Relaxed structures from a DFT study of a free-standing (111) film of 6 cation layers cut from polar orthorhombic (Pca21) HfO2; polar axis c, bare

They can include metastable forms, forms that only their symmetry keeps from distorting, and reference structures, such as a clean host or a free molecule. Many lattices were held, and may come from another functional. Learned potentials proposed many of the starting structures, and made any amorphous part.

A film (24 Hf and 48 O atoms), relaxed in r2SCAN+rVV10:
72
Lattice="7.1084 0 0 3.5377 6.319 0 0 0 30.9" pbc="T T F"
O 1.019 0.028 7.015
O 8.641 5.723 7.112
O 3.534 2.467 7.213
O 6.878 2.545 7.65
Hf 3.43 4.948 7.906
Hf 5.109 1.377 8.015
Hf 1.78 1.624 7.968
Hf 7.198 4.574 8.226
O 3.334 0.278 8.691
O 8.975 3.689 8.769
O 5.16 4.379 8.798
O 6.431 0.106 9.171
O 4.653 2.025 9.905
O 1.542 1.448 9.989
O 7.191 4.575 10.291
Hf 3.451 0.48 10.837
Hf 5.326 3.696 10.913
O 3.362 4.462 10.941
Hf 8.786 3.34 11.015
Hf 7.122 0.265 11.125
O 6.895 2.297 11.595
O 5.407 5.737 11.662
O 5.147 0.104 11.793
O 2.884 2.03 12.079
O 5.091 3.462 12.948
O 8.199 4.026 12.87
O 7.18 0.25 13.261
Hf 6.98 2.475 13.772
O 3.355 0.127 13.902
Hf 8.874 5.689 13.887
Hf 5.194 5.349 13.99
Hf 3.546 2.254 14.074
O 5.398 1.422 14.618
O 3.32 4.281 14.569
O 1.57 2.086 14.733
O 6.425 4.021 15.033
O 4.621 6.012 15.842
O 8.635 5.463 15.913
O 3.601 2.234 16.212
Hf 1.763 1.363 16.848
Hf 3.401 4.468 16.753
Hf 5.192 1.023 16.944
O 6.89 2.115 16.866
Hf 7.085 4.242 17.011
O 6.848 6.265 17.511
O 8.922 3.408 17.56
O 5.113 4.059 17.679
O 9.957 6.023 18.008
O 4.598 1.663 18.798
O 1.545 1.124 18.883
O 7.144 4.256 19.16
Hf 3.392 0.12 19.684
Hf 5.301 3.337 19.768
O 3.309 4.111 19.792
Hf 8.707 3.029 19.928
Hf 3.524 6.261 20.003
O 6.834 1.959 20.445
O 5.353 5.384 20.542
O 8.647 6.042 20.664
O 2.845 1.678 20.963
O 5.002 3.105 21.764
O 8.141 3.677 21.762
O 3.571 6.275 22.137
Hf 8.82 5.442 22.675
Hf 6.916 2.177 22.791
Hf 5.114 4.864 22.778
O 6.806 6.073 22.777
Hf 3.361 1.919 22.912
O 3.219 4.088 23.423
O 5.225 1.09 23.47
O 1.537 1.699 23.644
O 6.287 3.701 23.885

A film (24 Hf and 48 O atoms), relaxed in r2SCAN+rVV10:
72
Lattice="7.1084 0 0 3.5377 6.319 0 0 0 31" pbc="T T F"
O 4.519 6.097 6.995
O 3.82 2.757 7.233
O 8.63 5.661 7.341
O 6.757 2.541 7.706
Hf 3.439 4.661 7.922
Hf 4.977 1.379 8.089
Hf 1.24 1.294 8.252
Hf 7.167 4.551 8.337
O 3.215 0.318 8.741
O 8.899 3.508 8.843
O 5.149 4.436 9.015
O 6.72 0.27 9.142
O 4.651 1.993 9.998
O 1.546 1.406 10.263
O 7.217 4.61 10.395
Hf 3.423 0.484 10.94
Hf 5.314 3.697 11.029
O 3.324 4.485 10.985
Hf 8.775 3.332 11.132
Hf 7.11 0.25 11.256
O 6.858 2.319 11.703
O 5.402 5.709 11.811
O 5.14 0.106 11.885
O 2.931 2.063 12.197
O 8.196 4.034 12.984
O 5.072 3.479 13.079
O 7.17 0.266 13.374
Hf 6.967 2.493 13.888
O 3.349 0.143 14.017
Hf 8.858 5.703 14.005
Hf 5.187 5.361 14.109
Hf 3.542 2.273 14.194
O 5.391 1.435 14.736
O 3.307 4.3 14.691
O 1.56 2.099 14.845
O 6.424 4.039 15.149
O 8.625 5.48 16.031
O 4.612 6.03 15.962
O 3.592 2.251 16.333
Hf 3.392 4.487 16.873
Hf 1.753 1.38 16.964
O 6.881 2.132 16.982
Hf 5.183 1.04 17.062
Hf 7.077 4.26 17.131
O 6.839 6.283 17.628
O 8.913 3.425 17.679
O 5.106 4.075 17.795
O 9.948 6.042 18.126
O 4.59 1.681 18.917
O 1.537 1.141 19
O 7.136 4.274 19.279
Hf 3.384 0.138 19.801
Hf 5.293 3.355 19.886
O 3.301 4.129 19.907
Hf 8.699 3.046 20.045
Hf 3.516 6.278 20.121
O 6.826 1.977 20.562
O 5.345 5.402 20.659
O 8.639 6.059 20.781
O 2.836 1.696 21.08
O 4.994 3.123 21.881
O 8.133 3.695 21.88
O 3.563 6.292 22.254
Hf 8.812 5.459 22.792
Hf 6.908 2.195 22.908
Hf 5.106 4.881 22.896
O 6.798 6.09 22.894
Hf 3.353 1.936 23.029
O 3.211 4.105 23.542
O 5.217 1.107 23.586
O 1.529 1.716 23.761
O 6.278 3.718 24.005
